Relaxed surfaces of Ti5N6 (Cmme)

Miller indices refer to the conventional cell with roughly a = 4.2 Å, b = 12.4 Å, c = 8.4 Å. A slab's termination, or an adsorbate's site, needn't be the most stable one. Unless it was free, the lattice is the bulk crystal's, which may come from another functional.

A (010) slab (24 N and 20 Ti atoms), relaxed in PBEsol:
44
Lattice="4.1555 0 0 0 8.4361 0 0 0 25.1365" pbc="T T F"
N 2.078 1.062 7.277
N 0 7.374 7.277
N 0 3.139 7.393
N 2.078 5.297 7.393
Ti 2.078 3.051 7.525
Ti 0 5.385 7.525
Ti 0 0.992 7.599
Ti 2.078 7.445 7.599
N 0 1.166 9.433
N 2.078 3.224 9.438
N 0 5.213 9.438
N 2.078 7.27 9.433
Ti 0 3.084 9.495
Ti 2.078 5.352 9.495
Ti 0 0.965 11.36
Ti 2.078 7.471 11.36
Ti 2.078 3.028 11.52
N 0 3.134 11.535
N 2.078 5.302 11.535
Ti 0 5.408 11.52
N 2.078 1.041 11.57
N 0 7.395 11.57
N 0 1.041 13.566
Ti 0 3.028 13.616
N 2.078 3.134 13.602
N 0 5.302 13.602
Ti 2.078 5.408 13.616
N 2.078 7.395 13.566
Ti 2.078 0.965 13.777
Ti 0 7.471 13.777
Ti 2.078 3.084 15.642
Ti 0 5.352 15.642
N 2.078 1.166 15.703
N 0 3.224 15.699
N 2.078 5.213 15.699
N 0 7.27 15.703
Ti 2.078 0.992 17.538
Ti 0 7.445 17.538
Ti 0 3.051 17.611
Ti 2.078 5.385 17.611
N 2.078 3.139 17.743
N 0 5.297 17.743
N 0 1.062 17.859
N 2.078 7.374 17.859

A (100) slab (60 N and 50 Ti atoms), relaxed in PBEsol:
110
Lattice="8.4361 0 0 0 12.43 0 0 0 23.011" pbc="T T F"
N 1.269 3.107 7.001
N 7.167 9.322 7.001
N 5.157 3.107 7.332
N 3.279 9.322 7.332
N 7.377 0.895 7.374
N 3.159 1.02 7.374
Ti 5.409 1.052 7.448
N 3.159 5.195 7.374
Ti 5.409 5.163 7.448
N 7.377 5.32 7.374
N 1.059 7.11 7.374
N 5.277 7.235 7.374
Ti 3.027 7.267 7.448
Ti 3.027 11.378 7.448
N 5.277 11.41 7.374
N 1.059 11.535 7.374
Ti 0.957 1.207 7.463
Ti 3.163 3.107 7.453
Ti 0.957 5.008 7.463
Ti 7.479 7.422 7.463
Ti 5.273 9.322 7.453
Ti 7.479 11.223 7.463
N 5.308 1.032 9.405
N 1.035 1.053 9.409
Ti 3.055 1.078 9.444
N 3.221 3.107 9.407
Ti 5.369 3.107 9.434
N 7.277 3.107 9.418
Ti 3.055 5.137 9.444
N 1.035 5.162 9.409
N 5.308 5.183 9.405
N 3.128 7.247 9.405
Ti 5.381 7.293 9.444
N 7.402 7.268 9.409
N 1.159 9.322 9.418
Ti 3.067 9.322 9.434
N 5.215 9.322 9.407
N 3.128 11.398 9.405
Ti 5.381 11.352 9.444
N 7.402 11.377 9.409
Ti 7.448 1.218 9.459
Ti 7.448 4.997 9.459
Ti 0.988 7.433 9.459
Ti 0.988 11.212 9.459
N 3.159 1.033 11.505
N 7.387 0.976 11.505
Ti 5.386 1.079 11.505
Ti 0.976 1.226 11.505
N 1.178 3.107 11.505
Ti 3.085 3.107 11.505
N 5.184 3.107 11.505
Ti 0.976 4.989 11.505
Ti 5.386 5.136 11.505
N 3.159 5.182 11.505
N 7.387 5.239 11.505
N 1.049 7.19 11.505
N 5.277 7.248 11.505
Ti 3.05 7.294 11.505
Ti 7.46 7.441 11.505
N 3.252 9.322 11.505
Ti 5.351 9.322 11.505
N 7.258 9.322 11.505
Ti 7.46 11.204 11.505
Ti 3.05 11.351 11.505
N 5.277 11.397 11.505
N 1.049 11.454 11.505
N 5.308 1.032 13.606
N 1.035 1.053 13.601
Ti 3.055 1.078 13.567
Ti 7.448 1.218 13.552
N 3.221 3.107 13.604
Ti 5.369 3.107 13.577
N 7.277 3.107 13.593
Ti 7.448 4.997 13.552
Ti 3.055 5.137 13.567
N 1.035 5.162 13.601
N 5.308 5.183 13.606
N 3.128 7.247 13.606
Ti 5.381 7.293 13.567
N 7.402 7.268 13.601
Ti 0.988 7.433 13.552
N 1.159 9.322 13.593
Ti 3.067 9.322 13.577
N 5.215 9.322 13.604
Ti 0.988 11.212 13.552
N 3.128 11.398 13.606
Ti 5.381 11.352 13.567
N 7.402 11.377 13.601
Ti 0.957 1.207 15.548
Ti 0.957 5.008 15.548
Ti 7.479 7.422 15.548
Ti 7.479 11.223 15.548
N 7.377 0.895 15.637
N 3.159 1.02 15.637
Ti 5.409 1.052 15.563
Ti 3.163 3.107 15.558
N 3.159 5.195 15.637
Ti 5.409 5.163 15.563
N 7.377 5.32 15.637
N 1.059 7.11 15.637
N 5.277 7.235 15.637
Ti 3.027 7.267 15.563
Ti 5.273 9.322 15.558
Ti 3.027 11.378 15.563
N 5.277 11.41 15.637
N 1.059 11.535 15.637
N 5.157 3.107 15.679
N 3.279 9.322 15.679
N 1.269 3.107 16.01
N 7.167 9.322 16.01

A (041) slab (48 N and 40 Ti atoms), relaxed in PBEsol:
88
Lattice="4.1555 0 0 2.0777 17.9806 0 0 0 29.5076" pbc="T T F"
N 2.078 13.049 7.411
Ti 4.155 12.989 7.604
N 4.155 11.17 8.062
Ti 2.078 11.223 8.37
N 2.078 9.203 8.707
Ti 4.155 9.368 9.002
N 4.155 14.147 9.152
Ti 2.078 13.893 9.276
N 4.155 7.344 9.572
Ti 2.078 7.465 9.669
N 2.078 12.177 9.96
N 2.078 5.405 10.311
Ti 4.155 5.38 10.464
N 4.155 9.942 10.746
N 4.155 3.447 10.909
Ti 4.155 14.543 11.146
N 2.078 14.716 11.136
Ti 2.078 3.498 11.232
N 2.078 8.041 11.503
Ti 4.155 8.18 11.522
N 2.078 1.519 11.667
Ti 2.078 12.673 11.854
N 4.155 12.808 11.927
Ti 4.155 1.688 11.983
N 4.155 6.191 12.208
Ti 2.078 6.088 12.313
Ti 4.155 10.844 12.461
N 2.078 17.634 12.472
Ti 4.155 17.774 12.565
N 2.078 10.863 12.695
N 2.078 4.266 12.915
N 4.155 15.569 13.027
Ti 2.078 15.532 13.059
N 4.155 8.897 13.412
Ti 2.078 8.993 13.357
N 4.155 2.144 13.769
N 2.078 13.568 13.768
Ti 4.155 13.559 14.007
Ti 4.155 6.738 14.218
N 2.078 6.852 14.189
N 2.078 0.212 14.463
Ti 4.155 0.334 14.458
N 4.155 11.61 14.538
Ti 2.078 11.758 14.729
Ti 2.078 4.751 14.779
N 4.155 4.899 14.97
Ti 4.155 16.175 15.049
N 2.078 16.297 15.045
N 2.078 9.657 15.319
Ti 4.155 9.771 15.289
Ti 4.155 2.95 15.5
N 2.078 2.941 15.74
N 4.155 14.365 15.738
N 4.155 7.612 16.096
Ti 2.078 7.516 16.15
Ti 2.078 0.977 16.448
N 4.155 0.94 16.481
N 2.078 12.243 16.593
N 2.078 5.646 16.813
Ti 2.078 16.715 16.943
Ti 4.155 5.665 17.047
N 4.155 16.856 17.036
Ti 2.078 10.421 17.195
N 4.155 10.318 17.3
Ti 4.155 14.821 17.525
N 4.155 3.701 17.58
Ti 2.078 3.836 17.654
N 2.078 14.99 17.841
Ti 4.155 8.329 17.986
N 2.078 8.468 18.005
Ti 2.078 13.011 18.275
N 2.078 1.793 18.371
Ti 4.155 1.966 18.362
N 4.155 13.062 18.599
N 4.155 6.567 18.761
Ti 4.155 11.129 19.043
N 2.078 11.104 19.196
N 2.078 4.332 19.548
Ti 2.078 9.044 19.838
N 4.155 9.165 19.935
Ti 2.078 2.616 20.231
N 4.155 2.362 20.356
Ti 4.155 7.141 20.506
N 2.078 7.306 20.801
Ti 2.078 5.286 21.137
N 4.155 5.339 21.446
Ti 4.155 3.52 21.904
N 2.078 3.46 22.097

A (011) slab (36 N and 30 Ti atoms), relaxed in PBEsol:
66
Lattice="4.1555 0 0 0 15.0224 0 0 0 29.198" pbc="T T F"
N 0 12.95 7.521
Ti 2.078 13.001 7.717
N 2.078 14.79 8.408
Ti 0 14.655 8.652
N 2.078 11.748 9.114
Ti 0 11.919 9.313
N 0 1.282 9.823
Ti 2.078 1.134 9.954
N 0 13.576 10.16
N 0 10.558 10.78
N 2.078 2.94 10.888
Ti 2.078 10.877 10.978
Ti 0 2.884 11.068
Ti 0 14.905 11.536
N 2.078 0.133 11.571
N 0 4.848 11.688
Ti 2.078 4.665 11.956
N 2.078 12.289 12.143
N 2.078 9.492 12.5
Ti 0 9.66 12.511
N 0 1.791 12.636
Ti 2.078 1.926 12.838
N 2.078 6.386 13.035
Ti 0 6.259 13.119
Ti 2.078 13.884 13.181
N 0 14.028 13.34
N 2.078 3.681 13.514
N 0 11.098 13.816
Ti 2.078 11.186 13.763
N 0 8.147 14.118
Ti 2.078 8.17 14.161
N 2.078 0.676 14.424
Ti 0 0.814 14.433
Ti 2.078 5.138 14.765
N 0 5.277 14.774
Ti 0 12.805 15.037
N 2.078 12.828 15.08
Ti 0 9.789 15.435
N 2.078 9.877 15.382
N 0 2.271 15.684
N 2.078 6.947 15.858
Ti 0 7.091 16.017
Ti 2.078 14.716 16.079
N 0 14.589 16.163
Ti 0 4.026 16.361
N 2.078 4.161 16.562
Ti 2.078 11.315 16.687
N 0 11.482 16.698
N 0 8.686 17.055
Ti 0 1.287 17.242
N 2.078 1.104 17.51
N 0 5.82 17.627
Ti 2.078 6.069 17.662
Ti 2.078 3.068 18.13
Ti 0 10.098 18.22
N 0 3.013 18.31
N 2.078 10.417 18.418
N 2.078 7.399 19.038
Ti 0 4.818 19.244
N 2.078 4.67 19.375
Ti 2.078 9.056 19.885
N 0 9.227 20.084
Ti 2.078 6.32 20.547
N 0 6.185 20.79
Ti 0 7.973 21.481
N 2.078 8.025 21.677
